Relaxed surfaces of TiZnSi2K2 (P-4m2)

Miller indices refer to the conventional cell with roughly a = 4.3 Å, c = 8.1 Å. A slab's termination, or an adsorbate's site, needn't be the most stable one. Unless it was free, the lattice is the bulk crystal's, which may come from another functional.

A (001) slab (4 K, 4 Si, 2 Ti and 2 Zn atoms), relaxed in r2SCAN:
12
Lattice="4.3047 0 0 0 4.3047 0 0 0 29.341" pbc="T T F"
K 0 2.152 7.771
Si 2.152 0 9.27
Ti 0 0 10.628
Zn 2.152 2.152 10.633
Si 0 2.152 11.996
K 2.152 0 13.479
K 0 2.152 15.862
Si 2.152 0 17.345
Ti 0 0 18.713
Zn 2.152 2.152 18.708
Si 0 2.152 20.071
K 2.152 0 21.57
